Relaxed point defects in DyIn3O6 (Ia-3)

Each is one defect in a periodic cell, named by the atoms that it adds and removes. Nearby atoms may have rearranged, and its site needn't be the most stable one. Unless it was free, the lattice is the bulk crystal's, which may come from another functional.

One interstitial In atom (Dy8In25O48, charge +1), relaxed in r2SCAN:
81
Lattice="0 0 -10.2839 0 10.2839 0 10.2839 0 0" pbc="T T T"
In 7.388 0.224 -10.279
In 2.651 4.853 -10.244
In 0.007 7.386 -10.061
In 5.183 2.652 -9.933
O 8.765 9.032 -9.393
O 6.751 3.908 -9.16
O 1.627 6.394 -9.181
O 3.703 1.287 -9.125
O 6.231 6.667 -9.113
O 4.135 8.76 -9.084
O 9.392 1.52 -9.034
O 1.161 3.7 -8.997
O 9.083 6.147 -8.76
O 1.252 9.392 -8.764
O 6.396 1.103 -8.659
O 3.983 4.091 -8.697
Dy 7.723 7.692 -7.787
Dy 2.625 2.624 -7.66
Dy 7.786 2.563 -7.693
In 5.501 5.147 -7.683
Dy 2.592 7.787 -7.722
In 4.854 0.041 -7.636
In 0.353 5.181 -7.633
In 10.061 10.278 -7.388
O 6.378 9.159 -6.753
O 9.113 4.054 -6.666
O 3.939 6.273 -6.726
O 1.288 1.161 -6.584
O 1.125 6.751 -6.378
O 9.182 8.659 -6.396
O 4.092 1.588 -6.303
O 6.273 3.559 -6.347
O 6.726 6.346 -6.273
O 1.589 3.982 -6.194
O 3.619 9.113 -6.231
O 8.76 1.202 -6.149
In 5.138 7.683 -5.501
In 0.042 2.65 -5.432
In 7.633 9.932 -5.183
In 2.653 0.352 -5.103
In 7.683 4.784 -5.147
In 2.603 5.501 -5.139
In 10.244 7.634 -4.854
In 5.148 2.602 -4.785
O 6.667 1.172 -4.055
O 8.696 6.302 -4.092
O 1.525 9.082 -4.137
O 3.56 3.938 -4.013
O 6.194 8.696 -3.983
O 1.104 1.626 -3.89
O 9.161 3.534 -3.908
O 4.013 6.726 -3.939
O 8.998 9.123 -3.702
O 6.346 4.011 -3.56
O 1.173 6.23 -3.619
O 3.908 1.125 -3.534
In 0.224 0.007 -2.899
In 9.933 5.103 -2.653
In 5.432 10.243 -2.651
Dy 7.694 2.499 -2.564
In 4.785 5.138 -2.603
Dy 2.499 7.721 -2.593
Dy 7.66 7.659 -2.625
Dy 2.563 2.592 -2.5
O 6.303 6.193 -1.589
O 3.89 9.181 -1.628
O 9.033 0.892 -1.521
O 1.203 4.136 -1.525
O 9.125 6.583 -1.288
O 0.894 8.764 -1.252
O 6.15 1.525 -1.203
O 4.055 3.618 -1.173
O 6.583 8.997 -1.161
O 8.659 3.89 -1.105
O 3.534 6.377 -1.126
O 1.521 1.252 -0.894
In 5.103 7.632 -0.353
In 10.279 2.897 -0.224
In 0.002 0 -0.002
In 7.635 5.431 -0.042
In 2.898 10.061 -0.008

One interstitial In atom (Dy8In25O48, charge +2, atomic moments summing to 0.7 μB), relaxed in r2SCAN:
81
Lattice="0 0 -10.2839 0 10.2839 0 10.2839 0 0" pbc="T T T"
In 7.385 0.227 -10.281
In 2.649 4.853 -10.246
In 0.005 7.384 -10.059
In 5.179 2.65 -9.935
O 8.763 9.044 -9.386
O 6.748 3.908 -9.163
O 1.621 6.394 -9.185
O 3.698 1.284 -9.125
O 6.234 6.669 -9.114
O 4.131 8.759 -9.085
O 9.386 1.522 -9.046
O 1.161 3.696 -9.001
O 9.085 6.153 -8.76
O 1.241 9.386 -8.763
O 6.396 1.099 -8.665
O 3.983 4.093 -8.699
Dy 7.72 7.691 -7.78
Dy 2.63 2.629 -7.656
Dy 7.779 2.565 -7.692
In 5.501 5.148 -7.685
Dy 2.594 7.779 -7.72
In 4.854 0.039 -7.638
In 0.352 5.178 -7.635
In 10.058 10.28 -7.385
O 9.114 4.05 -6.669
O 3.94 6.272 -6.725
O 6.377 9.162 -6.749
O 1.284 1.161 -6.589
O 1.122 6.748 -6.377
O 9.185 8.664 -6.396
O 4.093 1.586 -6.303
O 6.272 3.56 -6.346
O 6.726 6.345 -6.273
O 8.759 1.2 -6.154
O 1.588 3.982 -6.193
O 3.616 9.114 -6.235
In 5.137 7.684 -5.502
In 0.04 2.648 -5.432
In 7.635 9.934 -5.179
In 2.651 0.351 -5.107
In 7.685 4.784 -5.149
In 2.601 5.501 -5.137
In 10.245 7.636 -4.854
In 5.149 2.6 -4.785
O 6.67 1.171 -4.051
O 8.698 6.302 -4.093
O 1.526 9.084 -4.131
O 3.56 3.94 -4.014
O 6.192 8.698 -3.983
O 1.1 1.621 -3.89
O 9.164 3.537 -3.909
O 4.014 6.725 -3.94
O 9.001 9.123 -3.697
O 6.346 4.012 -3.561
O 1.172 6.234 -3.617
O 3.909 1.122 -3.537
In 0.228 0.005 -2.901
In 9.934 5.106 -2.651
Dy 7.692 2.506 -2.566
In 4.784 5.136 -2.601
Dy 2.507 7.719 -2.595
Dy 7.656 7.655 -2.63
In 5.432 10.245 -2.649
Dy 2.566 2.594 -2.507
O 6.303 6.192 -1.587
O 3.89 9.185 -1.622
O 9.045 0.899 -1.523
O 1.201 4.131 -1.526
O 9.124 6.588 -1.285
O 6.155 1.526 -1.201
O 4.052 3.615 -1.172
O 0.9 8.762 -1.24
O 6.588 9.001 -1.162
O 8.665 3.889 -1.101
O 3.537 6.376 -1.123
O 1.523 1.239 -0.9
In 5.107 7.634 -0.352
In 10.28 2.9 -0.228
In 0.001 0 -0.001
In 7.637 5.431 -0.041
In 2.901 10.058 -0.006

O in place of one Dy atom (Dy7In24O49, charge +1, atomic moments summing to 1.7 μB), loosely relaxed in r2SCAN:
80
Lattice="0 0 -10.2839 0 10.2839 0 10.2839 0 0" pbc="T T T"
In 7.709 5.466 -10.262
In 2.697 4.791 -10.219
In 5.18 2.639 -9.936
In 10.271 7.649 -9.931
O 3.672 1.116 -9.297
O 9.121 1.532 -9.153
O 8.685 9.046 -9.229
O 6.781 3.939 -9.15
O 1.536 6.204 -9.119
O 6.205 6.696 -9.076
O 4.051 8.826 -9.076
O 1.113 3.27 -8.835
O 4.018 4.033 -8.811
O 6.314 1.098 -8.694
O 9.098 6.224 -8.68
O 1.181 9.191 -8.691
O 1.871 2.421 -7.989
In 9.847 10.229 -7.815
Dy 7.712 2.566 -7.68
In 5.435 5.089 -7.693
Dy 2.602 7.702 -7.713
Dy 7.67 7.688 -7.702
In 4.803 0.061 -7.606
In 0.33 5.216 -7.554
O 1.106 1.579 -7.247
O 9.033 4.075 -6.669
O 3.946 6.237 -6.699
O 6.35 9.2 -6.679
O 9.184 8.719 -6.361
O 8.901 1.172 -6.252
O 6.235 3.562 -6.335
O 1.126 6.812 -6.3
O 4.042 1.45 -6.228
O 1.461 4.068 -6.159
O 6.68 6.33 -6.226
O 3.559 9.031 -6.205
In 0.018 2.7 -5.46
In 5.157 7.701 -5.455
In 7.688 4.825 -5.116
In 2.601 5.475 -5.138
In 7.737 9.962 -5.143
In 2.735 0.31 -5.023
In 5.111 2.591 -4.829
In 10.276 7.715 -4.791
O 6.722 1.207 -4.082
O 1.166 1.527 -4.119
O 3.58 3.948 -4.038
O 8.731 6.331 -4.039
O 1.586 9.094 -4.016
O 9.23 3.578 -3.872
O 4.053 6.694 -3.93
O 6.237 8.728 -3.929
O 6.341 4.055 -3.592
O 9.096 9.162 -3.601
O 1.204 6.19 -3.53
O 3.967 1.132 -3.447
Dy 2.558 2.615 -2.579
Dy 7.681 2.572 -2.58
In 4.824 5.145 -2.569
Dy 2.57 7.675 -2.555
Dy 7.706 7.692 -2.571
In 0.333 10.257 -2.617
In 9.963 5.13 -2.51
In 5.487 10.277 -2.548
O 9.07 1.05 -1.63
O 3.932 9.172 -1.556
O 6.348 6.221 -1.548
O 4.071 3.566 -1.258
O 1.188 4.013 -1.325
O 6.246 1.56 -1.17
O 9.178 6.676 -1.176
O 1.069 8.673 -1.171
O 1.533 1.163 -1.149
O 8.718 3.917 -1.074
O 3.591 6.357 -1.052
O 6.686 9.074 -1.098
In 10.219 2.469 -0.402
In 5.145 7.723 -0.319
In 2.512 9.898 -0.05
In 7.659 0.319 -0.014

O in place of one Dy atom (Dy7In24O49, charge -1), loosely relaxed in r2SCAN:
80
Lattice="0 0 -10.2839 0 10.2839 0 10.2839 0 0" pbc="T T T"
In 2.557 9.976 -10.272
In 2.568 4.75 -10.247
In 0.002 7.708 -9.969
In 5.076 2.588 -9.901
O 3.717 1.085 -9.258
O 1.022 3.693 -9.186
O 6.786 3.94 -9.196
O 1.585 6.401 -9.217
O 8.709 9.073 -9.212
O 9.185 1.541 -9.109
O 6.263 6.71 -9.114
O 4.011 8.597 -9.11
O 4.084 4.208 -8.918
O 6.382 1.09 -8.678
O 9.093 6.234 -8.738
O 1.184 9.179 -8.75
In 4.787 10.228 -7.867
In 0.36 5.083 -7.821
In 9.929 10.268 -7.755
Dy 7.737 2.583 -7.744
In 5.465 5.145 -7.731
Dy 2.53 7.722 -7.711
Dy 7.713 7.692 -7.733
O 2.938 3.103 -6.878
O 9.208 4.002 -6.685
O 3.956 6.303 -6.684
O 6.307 9.17 -6.744
O 1.013 0.928 -6.566
O 1.103 6.528 -6.351
O 8.598 1.163 -6.261
O 6.246 3.556 -6.341
O 6.717 6.307 -6.253
O 9.185 8.66 -6.35
O 3.609 9.245 -6.312
O 3.603 2.011 -6.177
O 1.8 3.71 -6.12
In 10.25 2.422 -5.506
In 5.143 7.747 -5.499
In 2.445 0.339 -5.176
In 7.747 4.78 -5.164
In 7.684 9.935 -5.155
In 2.641 5.5 -5.121
In 5.148 2.648 -4.756
In 10.281 7.668 -4.835
O 8.729 6.316 -4.058
O 1.555 9.016 -4.088
O 6.674 1.208 -4.048
O 9.193 3.533 -3.984
O 3.61 4.007 -3.991
O 6.242 8.735 -3.966
O 1.047 1.526 -3.878
O 4.068 6.758 -3.946
O 3.943 1.07 -3.676
O 6.367 4.072 -3.576
O 1.201 6.218 -3.606
O 9.073 9.181 -3.595
In 5.453 0.016 -2.567
Dy 2.571 2.55 -2.583
Dy 7.712 2.56 -2.557
In 9.961 5.106 -2.596
Dy 2.56 7.699 -2.557
Dy 7.713 7.709 -2.581
In 0.311 10.262 -2.562
In 4.809 5.131 -2.534
O 9.075 1.082 -1.561
O 1.217 4.029 -1.632
O 6.35 6.231 -1.575
O 3.932 9.184 -1.58
O 4.068 3.509 -1.267
O 6.234 1.559 -1.177
O 9.201 6.705 -1.224
O 1.082 8.732 -1.215
O 1.557 1.194 -1.097
O 8.736 3.949 -1.137
O 3.568 6.301 -1.127
O 6.689 9.074 -1.108
In 5.125 7.667 -0.356
In 0.028 2.562 -0.321
In 7.694 0.336 -0.007
In 7.731 5.467 -0.017

O in place of one Dy atom (Dy7In24O49, charge -3), loosely relaxed in r2SCAN:
80
Lattice="0 0 -10.2839 0 10.2839 0 10.2839 0 0" pbc="T T T"
In 2.566 4.784 -10.154
In 0.033 7.7 -9.97
In 5.067 2.592 -9.892
O 3.709 1.111 -9.306
O 0.97 3.732 -9.179
O 6.756 3.955 -9.211
O 8.667 9.076 -9.242
O 9.133 1.58 -9.148
O 1.618 6.451 -9.128
O 6.244 6.701 -9.107
O 4.01 8.69 -9.046
O 1.112 9.246 -8.881
O 4.026 4.125 -8.815
O 6.383 1.112 -8.696
O 9.118 6.258 -8.737
In 9.862 0.002 -7.81
In 4.759 0.101 -7.71
Dy 7.716 2.616 -7.728
In 0.424 5.13 -7.709
In 5.402 5.157 -7.722
Dy 7.696 7.708 -7.739
Dy 2.445 7.974 -7.597
O 1.184 1.297 -7.074
O 6.359 9.219 -6.754
O 9.06 4.097 -6.742
O 3.91 6.326 -6.718
O 1.229 10.181 -6.381
O 8.76 1.21 -6.263
O 6.249 3.62 -6.347
O 6.693 6.337 -6.252
O 1.067 6.798 -6.329
O 9.105 8.691 -6.345
O 4.153 1.456 -6.201
O 1.472 4.079 -6.155
O 3.713 9.054 -6.136
In 0.109 2.615 -5.591
In 5.175 7.702 -5.483
In 7.744 4.817 -5.174
In 2.592 5.498 -5.192
In 7.702 9.972 -5.188
In 2.769 0.339 -5.032
In 5.148 2.61 -4.829
In 0.024 7.8 -4.814
O 3.618 3.983 -4.059
O 8.715 6.366 -4.059
O 6.728 1.202 -4.049
O 1.153 1.578 -4.024
O 9.216 3.571 -3.99
O 1.639 9.087 -3.956
O 4.082 6.703 -3.923
O 6.259 8.741 -3.946
O 6.37 4.073 -3.588
O 1.192 6.271 -3.603
O 9.102 9.224 -3.595
O 3.996 1.156 -3.435
In 0.378 0.036 -2.609
Dy 7.739 2.578 -2.595
Dy 2.556 2.653 -2.592
In 9.958 5.151 -2.621
Dy 7.723 7.737 -2.568
In 5.502 0.019 -2.529
In 4.818 5.136 -2.546
Dy 2.575 7.665 -2.533
O 9.108 1.107 -1.595
O 1.211 4.111 -1.609
O 6.353 6.26 -1.566
O 3.963 9.16 -1.568
O 1.555 1.234 -1.154
O 6.263 1.605 -1.186
O 4.057 3.578 -1.24
O 8.725 3.971 -1.15
O 9.206 6.717 -1.22
O 1.09 8.731 -1.24
O 3.582 6.307 -1.058
O 6.698 9.098 -1.087
In 0.028 2.603 -0.32
In 5.102 7.706 -0.293
In 7.686 0.379 -0.009
In 7.742 5.478 0.001
In 2.578 10.005 -0.018

O in place of one Dy atom (Dy7In24O49, charge -5), relaxed in r2SCAN:
80
Lattice="0 0 -10.2839 0 10.2839 0 10.2839 0 0" pbc="T T T"
In 2.542 4.725 -10.208
In 10.259 7.665 -9.994
In 5.079 2.577 -9.876
O 3.704 1.083 -9.357
O 9.238 1.429 -9.174
O 0.958 3.668 -9.165
O 6.712 3.941 -9.161
O 1.557 6.377 -9.223
O 6.298 6.748 -9.21
O 3.99 8.683 -9.166
O 8.676 9.016 -9.225
O 4.003 4.124 -8.848
O 1.133 9.206 -8.83
O 6.411 1.066 -8.737
O 9.116 6.205 -8.741
In 4.753 0.044 -7.788
Dy 7.847 2.575 -7.843
Dy 7.675 7.609 -7.751
In 0.419 5.065 -7.704
Dy 2.497 7.784 -7.735
In 9.95 10.242 -7.727
In 5.317 4.925 -7.488
O 4.037 6.541 -6.996
O 9.104 4.047 -6.758
O 6.319 9.143 -6.792
O 1.098 0.945 -6.607
O 9.153 8.645 -6.365
O 8.696 1.132 -6.312
O 4.172 1.373 -6.316
O 6.617 3.264 -6.273
O 6.71 6.232 -6.281
O 1.125 6.723 -6.339
O 3.521 9.081 -6.257
O 1.414 4.004 -6.142
O 4.383 4.328 -5.735
In 0.078 2.531 -5.554
In 5.108 7.716 -5.584
In 2.673 5.367 -5.252
In 2.59 0.41 -5.24
In 7.72 4.704 -5.174
In 7.67 9.931 -5.221
In 5.124 2.579 -4.951
In 10.283 7.698 -4.825
O 8.649 6.276 -4.082
O 1.57 9.125 -4.065
O 6.726 1.123 -4.032
O 9.171 3.508 -3.966
O 4.032 6.779 -4.022
O 6.222 8.698 -4.023
O 1.083 1.563 -3.909
O 3.968 1.183 -3.588
O 6.264 3.99 -3.552
O 9.057 9.141 -3.62
O 3.047 4.261 -3.525
O 1.052 6.339 -3.543
In 5.463 0.01 -2.61
Dy 7.656 2.545 -2.592
In 4.708 5.112 -2.599
In 9.932 5.087 -2.615
Dy 2.546 7.664 -2.639
Dy 7.655 7.658 -2.642
In 0.311 10.264 -2.62
Dy 2.562 2.521 -2.496
O 3.921 9.177 -1.654
O 9.035 1.05 -1.619
O 6.271 6.212 -1.645
O 1.095 3.985 -1.548
O 1.062 8.681 -1.252
O 6.228 1.536 -1.187
O 4.061 3.517 -1.182
O 9.12 6.677 -1.235
O 6.673 9.053 -1.17
O 1.466 1.14 -1.081
O 8.634 3.927 -1.117
O 3.512 6.323 -1.105
In 5.084 7.662 -0.368
In 10.267 2.559 -0.334
In 7.681 0.278 -0.035
In 7.661 5.467 -0.005
In 2.556 9.947 -0.038

O in place of one Dy atom (Dy7In24O49, charge -2, atomic moments summing to 0.9 μB), loosely relaxed in r2SCAN:
80
Lattice="0 0 -10.2839 0 10.2839 0 10.2839 0 0" pbc="T T T"
In 7.736 5.481 -10.268
In 2.555 4.751 -10.182
In 0.025 7.688 -9.965
In 5.053 2.584 -9.879
O 3.681 1.107 -9.273
O 8.656 9.058 -9.253
O 0.96 3.713 -9.18
O 6.773 3.942 -9.19
O 1.601 6.402 -9.177
O 9.136 1.551 -9.148
O 6.246 6.697 -9.099
O 4.042 8.685 -9.069
O 4.03 4.135 -8.834
O 1.136 9.207 -8.81
O 6.38 1.112 -8.674
O 9.113 6.261 -8.721
In 9.828 10.242 -7.855
In 4.76 0.086 -7.71
Dy 7.726 2.607 -7.719
In 0.394 5.108 -7.712
In 5.429 5.134 -7.721
Dy 7.687 7.7 -7.724
Dy 2.544 7.789 -7.692
O 1.247 1.442 -7.223
O 9.033 4.107 -6.702
O 3.928 6.261 -6.706
O 6.362 9.226 -6.726
O 1.389 0.254 -6.561
O 1.082 6.795 -6.35
O 9.154 8.737 -6.366
O 8.894 1.221 -6.266
O 6.248 3.609 -6.347
O 4.173 1.416 -6.176
O 6.68 6.353 -6.24
O 3.635 9.017 -6.177
O 1.435 4.078 -6.136
In 0.041 2.711 -5.466
In 5.161 7.715 -5.472
In 2.587 5.489 -5.174
In 7.727 9.991 -5.183
In 7.705 4.836 -5.149
In 2.841 0.302 -4.959
In 5.153 2.619 -4.825
In 0.021 7.765 -4.825
O 6.76 1.222 -4.058
O 1.156 1.574 -4.056
O 3.602 3.971 -4.063
O 8.709 6.374 -4.064
O 1.62 9.113 -3.992
O 9.173 3.605 -3.928
O 4.063 6.71 -3.927
O 6.252 8.753 -3.944
O 6.342 4.076 -3.588
O 1.181 6.278 -3.601
O 9.11 9.207 -3.614
O 4.018 1.16 -3.405
In 0.355 0.035 -2.607
Dy 2.552 2.644 -2.587
In 9.95 5.17 -2.59
Dy 7.718 7.734 -2.576
In 5.518 0.01 -2.516
Dy 7.695 2.6 -2.549
In 4.8 5.14 -2.544
Dy 2.563 7.675 -2.532
O 9.087 1.112 -1.605
O 1.201 4.091 -1.619
O 6.353 6.251 -1.569
O 3.956 9.158 -1.572
O 1.543 1.22 -1.151
O 6.246 1.592 -1.159
O 4.053 3.559 -1.245
O 9.195 6.721 -1.215
O 1.085 8.738 -1.22
O 8.725 3.977 -1.122
O 3.572 6.304 -1.073
O 6.699 9.092 -1.094
In 0.01 2.593 -0.333
In 5.111 7.69 -0.317
In 7.667 0.371 -0.008
In 2.574 9.991 -0.017

O in place of one Dy atom (Dy7In24O49, charge -4, atomic moments summing to 0.9 μB), loosely relaxed in r2SCAN:
80
Lattice="0 0 -10.2839 0 10.2839 0 10.2839 0 0" pbc="T T T"
In 2.558 4.726 -10.206
In 10.258 7.668 -9.985
In 5.083 2.566 -9.886
O 3.704 1.08 -9.362
O 9.224 1.45 -9.17
O 0.962 3.676 -9.193
O 6.735 3.91 -9.226
O 1.56 6.376 -9.23
O 8.674 9.023 -9.219
O 6.248 6.681 -9.149
O 4.013 8.667 -9.14
O 4.017 4.11 -8.823
O 9.093 6.204 -8.753
O 1.133 9.202 -8.823
O 6.402 1.059 -8.73
In 4.746 0.047 -7.781
Dy 7.821 2.57 -7.836
In 0.398 5.065 -7.732
Dy 7.67 7.624 -7.746
Dy 2.5 7.78 -7.748
In 9.941 10.256 -7.727
In 5.351 4.997 -7.558
O 3.946 6.44 -6.886
O 9.077 4.049 -6.753
O 6.301 9.137 -6.777
O 1.081 0.951 -6.603
O 6.463 3.421 -6.388
O 1.065 6.762 -6.381
O 9.132 8.673 -6.364
O 8.662 1.169 -6.29
O 4.161 1.379 -6.304
O 6.67 6.263 -6.253
O 3.519 9.067 -6.256
O 1.413 4.037 -6.164
In 0.084 2.549 -5.559
In 5.088 7.72 -5.556
O 4.383 4.328 -5.516
In 2.584 5.462 -5.254
In 2.574 0.404 -5.242
In 7.709 4.721 -5.179
In 7.669 9.928 -5.22
In 5.172 2.501 -4.919
In 10.271 7.715 -4.833
O 8.674 6.29 -4.089
O 1.557 9.109 -4.069
O 6.724 1.138 -4.047
O 9.169 3.519 -3.984
O 4.024 6.76 -3.992
O 6.218 8.702 -4.003
O 1.091 1.567 -3.912
O 3.203 4.13 -3.701
O 3.965 1.133 -3.572
O 6.304 3.991 -3.559
O 1.114 6.291 -3.607
O 9.054 9.154 -3.614
Dy 7.682 2.543 -2.583
In 4.739 5.111 -2.607
In 9.948 5.09 -2.631
Dy 2.541 7.678 -2.616
Dy 7.669 7.662 -2.633
In 0.317 10.266 -2.625
In 5.464 10.27 -2.589
Dy 2.573 2.491 -2.489
O 9.053 1.049 -1.608
O 1.16 4.011 -1.601
O 6.293 6.209 -1.62
O 3.927 9.157 -1.625
O 6.228 1.527 -1.2
O 4.062 3.538 -1.197
O 9.148 6.68 -1.246
O 1.057 8.687 -1.244
O 1.476 1.137 -1.09
O 8.683 3.93 -1.137
O 3.526 6.305 -1.118
O 6.683 9.038 -1.142
In 5.092 7.647 -0.353
In 10.28 2.563 -0.344
In 7.681 0.288 -0.027
In 7.678 5.453 -0.019
In 2.56 9.943 -0.027

O in place of one In atom (Dy8In23O49, charge +1, atomic moments summing to 1.7 μB), loosely relaxed in r2SCAN:
80
Lattice="0 0 -10.2839 0 10.2839 0 10.2839 0 0" pbc="T T T"
In 2.537 4.827 -10.267
In 5.083 2.627 -10.006
In 0.038 7.692 -9.969
O 3.561 1.306 -9.402
O 6.664 3.86 -9.202
O 1.556 6.352 -9.154
O 3.914 8.594 -9.228
O 8.713 9.042 -9.208
O 9.077 1.532 -9.122
O 1.057 3.557 -9.074
O 6.233 6.66 -9.094
O 3.908 4.05 -8.733
O 9.077 6.191 -8.74
O 1.161 9.219 -8.732
O 6.359 0.842 -8.468
Dy 2.592 2.453 -7.759
Dy 7.773 7.617 -7.756
O 5.557 0 -7.712
Dy 7.773 2.664 -7.676
In 0.375 5.139 -7.716
In 5.411 5.14 -7.717
Dy 2.588 7.825 -7.671
In 9.913 10.283 -7.717
O 6.355 9.432 -6.957
O 1.16 1.061 -6.702
O 9.078 4.088 -6.692
O 3.909 6.229 -6.699
O 1.057 6.721 -6.357
O 6.232 3.622 -6.339
O 1.558 3.929 -6.278
O 9.078 8.749 -6.312
O 8.712 1.24 -6.225
O 3.912 1.688 -6.201
O 6.664 6.419 -6.232
O 3.555 8.972 -6.027
In 0.038 2.589 -5.463
In 5.084 7.654 -5.428
In 2.537 5.454 -5.164
In 2.602 0.345 -5.124
In 7.689 4.827 -5.132
In 7.827 10.035 -5.032
In 5.125 2.604 -4.784
In 10.277 7.71 -4.822
O 8.722 6.33 -4.076
O 6.308 8.759 -4.1
O 1.537 9.09 -4.061
O 6.71 1.218 -3.99
O 3.554 3.958 -4.042
O 1.106 1.561 -3.945
O 9.179 3.574 -3.937
O 4.045 6.67 -3.913
O 6.327 4.06 -3.58
O 1.186 6.227 -3.602
O 3.965 1.116 -3.515
O 9.112 9.174 -3.533
In 0.372 -0.001 -2.574
In 5.483 -0.001 -2.575
Dy 2.556 2.579 -2.563
In 4.777 5.141 -2.574
In 9.96 5.14 -2.575
Dy 2.556 7.704 -2.585
Dy 7.704 7.67 -2.612
Dy 7.703 2.611 -2.536
O 9.111 1.107 -1.616
O 6.328 6.221 -1.57
O 3.966 9.166 -1.631
O 1.185 4.055 -1.545
O 4.044 3.612 -1.235
O 9.18 6.707 -1.212
O 1.107 8.722 -1.203
O 6.71 9.063 -1.159
O 1.536 1.193 -1.087
O 8.722 3.951 -1.074
O 3.554 6.326 -1.104
O 6.308 1.521 -1.048
In 5.128 7.678 -0.365
In 10.276 2.57 -0.326
In 7.827 0.246 -0.117
In 7.689 5.453 -0.017
In 2.602 9.94 -0.023

O in place of one In atom (Dy8In23O49, charge -1), loosely relaxed in r2SCAN:
80
Lattice="0 0 -10.2839 0 10.2839 0 10.2839 0 0" pbc="T T T"
In 2.547 4.835 -10.27
In 7.747 5.486 -10.255
In 5.25 2.768 -10.074
In 0.019 7.694 -9.924
O 3.924 1.11 -9.284
O 3.804 8.439 -9.278
O 1.538 6.317 -9.153
O 8.717 9.089 -9.206
O 9.058 1.565 -9.078
O 1.106 3.534 -9.067
O 6.767 3.929 -9.145
O 6.242 6.664 -9.096
O 6.216 1.115 -8.758
O 3.976 4.013 -8.766
O 9.083 6.239 -8.7
O 1.161 9.229 -8.74
O 5.008 0.402 -8.467
Dy 2.646 2.499 -7.686
In 0.341 5.131 -7.712
In 5.469 5.156 -7.69
Dy 7.647 7.77 -7.707
In 9.931 10.279 -7.702
Dy 7.676 2.553 -7.585
Dy 2.588 7.808 -7.648
O 1.177 1.088 -6.727
O 9.076 4.018 -6.708
O 3.937 6.224 -6.74
O 6.413 9.173 -6.632
O 9.233 8.711 -6.356
O 6.212 3.594 -6.304
O 1.585 3.922 -6.282
O 1.07 6.656 -6.329
O 8.738 1.193 -6.19
O 6.707 6.328 -6.235
O 3.851 1.771 -6.134
O 3.413 8.928 -5.989
In 0.046 2.566 -5.484
In 5.139 7.813 -5.522
In 2.591 5.473 -5.182
In 2.612 0.338 -5.131
In 7.714 4.829 -5.14
In 7.684 9.922 -5.139
In 0.007 7.714 -4.817
In 5.114 2.585 -4.749
O 6.705 1.2 -4.029
O 9.228 3.603 -3.962
O 3.544 3.974 -3.995
O 8.726 6.341 -4.036
O 4.088 6.691 -3.994
O 1.494 9.121 -4.013
O 1.082 1.562 -3.911
O 6.217 8.706 -3.882
O 6.356 4.042 -3.56
O 1.206 6.222 -3.592
O 9.05 9.191 -3.566
O 3.946 1.108 -3.472
Dy 2.607 7.718 -2.659
Dy 2.547 2.568 -2.556
Dy 7.775 2.565 -2.619
In 4.798 5.168 -2.615
In 9.966 5.157 -2.56
Dy 7.699 7.699 -2.567
In 0.344 10.249 -2.56
In 5.489 10.282 -2.56
O 9.148 1.097 -1.556
O 3.964 9.161 -1.632
O 1.172 4.034 -1.527
O 6.337 6.205 -1.546
O 6.316 1.584 -1.185
O 4.04 3.606 -1.229
O 3.539 6.298 -1.172
O 9.196 6.699 -1.184
O 1.089 8.674 -1.223
O 8.712 3.938 -1.09
O 6.696 9.075 -1.073
O 1.633 1.185 -0.968
In 10.273 2.565 -0.288
In 5.112 7.655 -0.346
In 7.752 0.299 -0.057
In 2.598 9.81 -0.032

O in place of one In atom (Dy8In23O49, charge -3), loosely relaxed in r2SCAN:
80
Lattice="0 0 -10.2839 0 10.2839 0 10.2839 0 0" pbc="T T T"
In 7.703 0.383 -10.282
In 2.602 4.877 -10.246
In 7.772 5.475 -10.23
In 5.149 2.498 -9.919
In 0.066 7.72 -9.904
O 3.419 1.335 -9.472
O 3.832 8.337 -9.341
O 6.742 3.947 -9.17
O 6.224 6.651 -9.198
O 8.763 9.131 -9.232
O 1.099 3.64 -9.087
O 1.603 6.382 -9.106
O 9.252 1.596 -9.045
O 6.423 1.145 -8.832
O 3.964 4.04 -8.714
O 9.062 6.336 -8.687
O 1.242 9.225 -8.696
O 4.69 8.767 -8.16
Dy 2.628 2.458 -7.768
Dy 7.426 7.958 -7.831
Dy 7.639 2.482 -7.678
In 0.332 5.193 -7.71
In 5.484 5.151 -7.738
In 9.951 10.28 -7.703
Dy 2.677 7.865 -7.526
O 1.183 1.069 -6.69
O 9.08 4.055 -6.728
O 3.952 6.194 -6.702
O 6.375 9.226 -6.467
O 9.16 8.719 -6.396
O 6.224 3.601 -6.333
O 1.561 3.951 -6.285
O 6.732 6.37 -6.327
O 1.096 6.714 -6.326
O 8.751 1.216 -6.182
O 3.86 1.704 -6.177
O 3.307 8.748 -5.55
In 0.032 2.607 -5.499
In 5.18 7.763 -5.469
In 7.72 4.846 -5.205
In 2.596 5.45 -5.177
In 2.579 0.379 -5.102
In 7.705 9.963 -5.103
In 10.25 7.749 -4.857
In 5.108 2.573 -4.808
O 8.727 6.361 -4.064
O 6.704 1.23 -4.033
O 9.207 3.635 -3.956
O 3.526 3.918 -4.005
O 4.144 6.596 -3.962
O 1.343 9.212 -3.996
O 1.089 1.652 -3.914
O 6.201 8.681 -3.798
O 6.337 4.064 -3.63
O 1.225 6.284 -3.61
O 9.005 9.215 -3.554
O 3.942 1.097 -3.48
Dy 2.662 7.838 -2.83
In 5.505 0.016 -2.553
Dy 7.709 2.632 -2.591
In 4.792 5.105 -2.584
In 10.002 5.18 -2.582
In 0.268 0.028 -2.545
Dy 2.587 2.559 -2.489
Dy 7.735 7.699 -2.545
O 9.036 1.134 -1.556
O 6.389 6.159 -1.604
O 3.966 9.189 -1.594
O 1.218 4.087 -1.544
O 6.23 1.602 -1.266
O 4.085 3.621 -1.164
O 3.524 6.356 -1.228
O 9.241 6.705 -1.18
O 1.146 8.689 -1.219
O 1.449 1.181 -1.122
O 8.752 3.967 -1.096
O 6.722 9.066 -1.054
In 5.161 7.618 -0.495
In 0.011 2.608 -0.3
In 2.56 9.946 -0.037
